Relaxed structures from a DFT study of interstitial C in AlN (P63mc)

They can include metastable forms, forms that only their symmetry keeps from distorting, and reference structures, such as a clean host or a free molecule. Many lattices were held, and may come from another functional. Learned potentials proposed many of the starting structures, and made any amorphous part.

A supercell with the defect (36 Al, 1 C and 36 N atoms, charge +2), relaxed in r2SCAN:
73
Lattice="-7.7678 -2.6908 -4.9789 7.7678 2.6908 -4.9789 4.6607 -8.0725 4.9789" pbc="T T T"
N 1.555 -0.965 -8.165
N -1.542 -0.892 -8.06
Al 0.01 -1.802 -7.489
N -1.558 -4.497 -5.578
N 1.557 -4.473 -5.578
N 4.661 -4.449 -5.585
N -3.062 -1.808 -5.579
N 0.014 -1.794 -5.571
N 3.1 -1.786 -5.572
N 4.654 0.904 -5.567
Al 4.569 -6.227 -5.073
Al 1.548 -6.246 -4.982
Al -3.091 -3.592 -4.969
Al -0.017 -3.617 -4.992
Al 3.114 -3.596 -4.984
Al -1.538 -0.899 -4.971
Al 4.669 -0.899 -4.981
Al 6.237 1.787 -4.977
Al 1.556 -1.16 -4.818
Al 6.213 -7.176 -3.245
N 4.6 -6.248 -3.185
N -4.659 -6.278 -3.09
N -1.557 -6.274 -3.093
N 1.549 -6.273 -3.087
N -3.112 -3.583 -3.072
N -0.003 -3.591 -3.097
N 3.106 -3.583 -3.089
N 6.21 -3.598 -3.074
N -1.551 -0.899 -3.081
N 4.669 -0.897 -3.091
N 7.764 -0.903 -3.078
N 1.556 -0.912 -2.987
Al 3.103 -7.169 -2.509
Al -3.106 -7.128 -2.475
Al -0.005 -7.124 -2.474
Al -4.665 -4.484 -2.51
Al -1.557 -4.481 -2.493
Al 1.551 -4.476 -2.497
Al 4.655 -4.491 -2.51
Al 7.766 -4.484 -2.51
Al -3.112 -1.792 -2.506
Al -0.037 -1.824 -2.474
Al 3.154 -1.813 -2.475
Al 6.217 -1.802 -2.495
Al 9.321 -1.789 -2.499
Al 4.708 0.872 -2.471
C 6.214 -7.177 -1.324
N 3.105 -7.17 -0.589
N -0.005 -7.137 -0.604
N -1.56 -4.485 -0.596
N 1.557 -4.474 -0.596
N 4.656 -4.499 -0.593
N 7.764 -4.49 -0.591
N 10.833 -4.502 -0.6
N -0.024 -1.824 -0.605
N 3.147 -1.806 -0.606
N -1.553 -9.867 -0.463
Al 0.096 -8.916 -0.093
N 6.214 -7.173 -0.139
Al 1.558 -1.004 -0.095
Al -1.559 -6.265 0.009
Al 1.528 -6.257 -0.004
Al -0.01 -3.607 0.006
Al 3.099 -3.573 -0.005
Al 6.208 -3.584 -0.003
Al 4.431 -6.15 0.16
Al 7.997 -6.143 0.161
N 0.058 -8.935 1.796
N 1.551 -6.272 1.891
N 4.647 -6.272 1.992
N 7.786 -6.269 1.994
Al 3.063 -7.197 2.507
Al 6.216 -7.175 2.553

A supercell with the defect (36 Al, 1 C and 36 N atoms, charge +2), relaxed in HSE06:
73
Lattice="-7.7678 -2.6908 -4.9789 7.7678 2.6908 -4.9789 4.6607 -8.0725 4.9789" pbc="T T T"
N 1.555 -0.961 -8.165
N -1.542 -0.892 -8.061
Al 0.012 -1.802 -7.492
N -1.56 -4.498 -5.579
N 1.557 -4.471 -5.579
N 4.662 -4.45 -5.586
N -3.062 -1.808 -5.579
N 0.012 -1.796 -5.572
N 3.101 -1.788 -5.573
N 4.657 0.904 -5.569
Al 4.571 -6.229 -5.073
Al 1.55 -6.242 -4.983
Al -3.091 -3.591 -4.969
Al -0.02 -3.619 -4.994
Al 3.116 -3.598 -4.985
Al -1.539 -0.899 -4.971
Al 4.669 -0.899 -4.982
Al 6.242 1.786 -4.978
Al 1.556 -1.181 -4.813
Al 6.214 -7.176 -3.235
N 4.603 -6.249 -3.186
N -4.659 -6.278 -3.091
N -1.557 -6.274 -3.094
N 1.549 -6.273 -3.089
N -3.112 -3.583 -3.072
N -0.003 -3.591 -3.099
N 3.106 -3.583 -3.091
N 6.209 -3.598 -3.074
N -1.551 -0.899 -3.082
N 4.669 -0.896 -3.092
N 7.764 -0.903 -3.079
N 1.556 -0.915 -2.988
Al 3.104 -7.168 -2.513
Al -3.107 -7.127 -2.475
Al -0.005 -7.123 -2.473
Al -4.666 -4.483 -2.513
Al -1.557 -4.482 -2.494
Al 1.552 -4.476 -2.499
Al 4.654 -4.493 -2.513
Al 7.766 -4.486 -2.513
Al -3.113 -1.791 -2.51
Al -0.037 -1.825 -2.474
Al 3.155 -1.813 -2.475
Al 6.217 -1.803 -2.496
Al 9.321 -1.789 -2.501
Al 4.71 0.872 -2.469
C 6.213 -7.176 -1.297
N 3.103 -7.17 -0.591
N -0.007 -7.137 -0.604
N -1.56 -4.485 -0.596
N 1.557 -4.475 -0.597
N 4.654 -4.498 -0.594
N 7.766 -4.488 -0.593
N 10.832 -4.502 -0.599
N -0.023 -1.825 -0.605
N 3.147 -1.804 -0.606
N -1.553 -9.867 -0.47
Al 0.094 -8.917 -0.092
N 6.215 -7.173 -0.122
Al 1.558 -1.001 -0.095
Al -1.559 -6.265 0.009
Al 1.525 -6.257 -0.005
Al -0.01 -3.608 0.005
Al 3.097 -3.57 -0.006
Al 6.207 -3.585 -0.004
Al 4.412 -6.14 0.165
Al 8.016 -6.132 0.167
N 0.055 -8.937 1.796
N 1.552 -6.272 1.89
N 4.644 -6.271 1.992
N 7.789 -6.268 1.994
Al 3.062 -7.198 2.508
Al 6.216 -7.176 2.548

A supercell with the defect (36 Al, 1 C and 36 N atoms, charge +2), relaxed in PBEsol:
73
Lattice="-7.7678 -2.6908 -4.9789 7.7678 2.6908 -4.9789 4.6607 -8.0725 4.9789" pbc="T T T"
N 1.555 -0.966 -8.165
N -1.542 -0.892 -8.059
Al 0.01 -1.801 -7.488
N -1.559 -4.496 -5.578
N 1.558 -4.471 -5.579
N 4.663 -4.447 -5.585
N -3.061 -1.811 -5.579
N 0.012 -1.793 -5.572
N 3.101 -1.785 -5.573
N 4.654 0.903 -5.568
Al 4.568 -6.227 -5.079
Al 1.547 -6.245 -4.982
Al -3.09 -3.592 -4.966
Al -0.017 -3.615 -4.995
Al 3.114 -3.594 -4.984
Al -1.539 -0.899 -4.971
Al 4.67 -0.899 -4.984
Al 6.236 1.786 -4.976
Al 1.556 -1.159 -4.816
Al 6.213 -7.176 -3.246
N 4.599 -6.247 -3.185
N -4.659 -6.278 -3.09
N -1.557 -6.273 -3.095
N 1.55 -6.273 -3.087
N -3.112 -3.584 -3.069
N -0.002 -3.591 -3.099
N 3.106 -3.583 -3.09
N 6.209 -3.597 -3.072
N -1.552 -0.9 -3.081
N 4.669 -0.897 -3.094
N 7.764 -0.902 -3.077
N 1.556 -0.912 -2.98
Al 3.103 -7.169 -2.509
Al -3.106 -7.126 -2.477
Al -0.006 -7.122 -2.475
Al -4.665 -4.484 -2.509
Al -1.555 -4.482 -2.494
Al 1.552 -4.476 -2.499
Al 4.655 -4.492 -2.51
Al 7.765 -4.485 -2.509
Al -3.114 -1.792 -2.505
Al -0.039 -1.826 -2.475
Al 3.157 -1.813 -2.476
Al 6.217 -1.802 -2.496
Al 9.321 -1.789 -2.5
Al 4.709 0.87 -2.471
C 6.214 -7.177 -1.326
N 3.104 -7.172 -0.59
N -0.007 -7.134 -0.604
N -1.559 -4.486 -0.596
N 1.558 -4.473 -0.597
N 4.657 -4.499 -0.594
N 7.763 -4.488 -0.593
N 10.829 -4.504 -0.599
N -0.027 -1.826 -0.604
N 3.15 -1.805 -0.606
N -1.553 -9.867 -0.462
Al 0.096 -8.916 -0.099
N 6.215 -7.173 -0.128
Al 1.558 -1.005 -0.101
Al -1.558 -6.264 0.011
Al 1.53 -6.256 -0.005
Al -0.009 -3.608 0.006
Al 3.101 -3.574 -0.006
Al 6.207 -3.584 -0.006
Al 4.431 -6.151 0.162
Al 7.996 -6.143 0.163
N 0.059 -8.934 1.797
N 1.551 -6.272 1.891
N 4.647 -6.273 1.999
N 7.785 -6.27 2.001
Al 3.061 -7.198 2.506
Al 6.216 -7.176 2.555

A supercell with the defect (36 Al, 1 C and 36 N atoms, charge +2), relaxed in RPBE:
73
Lattice="-7.7678 -2.6908 -4.9789 7.7678 2.6908 -4.9789 4.6607 -8.0725 4.9789" pbc="T T T"
N 1.555 -0.967 -8.163
N -1.542 -0.892 -8.059
Al 0.01 -1.802 -7.489
N -1.559 -4.496 -5.578
N 1.557 -4.471 -5.579
N 4.663 -4.447 -5.585
N -3.06 -1.811 -5.578
N 0.012 -1.793 -5.573
N 3.101 -1.784 -5.574
N 4.654 0.902 -5.569
Al 4.568 -6.227 -5.079
Al 1.546 -6.245 -4.982
Al -3.09 -3.592 -4.966
Al -0.017 -3.615 -4.995
Al 3.114 -3.594 -4.985
Al -1.538 -0.899 -4.972
Al 4.67 -0.899 -4.984
Al 6.236 1.786 -4.976
Al 1.556 -1.163 -4.816
Al 6.213 -7.176 -3.245
N 4.598 -6.247 -3.183
N -4.659 -6.278 -3.09
N -1.557 -6.274 -3.095
N 1.549 -6.273 -3.087
N -3.112 -3.584 -3.069
N -0.003 -3.592 -3.099
N 3.106 -3.583 -3.09
N 6.209 -3.598 -3.072
N -1.551 -0.899 -3.081
N 4.669 -0.897 -3.094
N 7.764 -0.903 -3.077
N 1.556 -0.912 -2.98
Al 3.103 -7.17 -2.51
Al -3.106 -7.126 -2.476
Al -0.006 -7.122 -2.475
Al -4.665 -4.484 -2.51
Al -1.555 -4.482 -2.494
Al 1.552 -4.476 -2.499
Al 4.655 -4.492 -2.51
Al 7.766 -4.484 -2.51
Al -3.113 -1.792 -2.506
Al -0.038 -1.826 -2.475
Al 3.156 -1.813 -2.476
Al 6.217 -1.802 -2.496
Al 9.321 -1.789 -2.501
Al 4.709 0.87 -2.471
C 6.214 -7.177 -1.324
N 3.104 -7.173 -0.591
N -0.007 -7.134 -0.604
N -1.559 -4.486 -0.596
N 1.558 -4.473 -0.598
N 4.658 -4.499 -0.595
N 7.763 -4.488 -0.594
N 10.829 -4.505 -0.599
N -0.027 -1.826 -0.604
N 3.151 -1.805 -0.605
N -1.553 -9.867 -0.465
Al 0.096 -8.916 -0.099
N 6.214 -7.173 -0.125
Al 1.558 -1.005 -0.101
Al -1.558 -6.264 0.011
Al 1.53 -6.256 -0.005
Al -0.009 -3.609 0.006
Al 3.101 -3.573 -0.006
Al 6.207 -3.584 -0.006
Al 4.428 -6.149 0.162
Al 7.999 -6.141 0.164
N 0.059 -8.934 1.798
N 1.551 -6.272 1.891
N 4.647 -6.273 1.999
N 7.785 -6.269 2.001
Al 3.061 -7.198 2.506
Al 6.216 -7.176 2.554
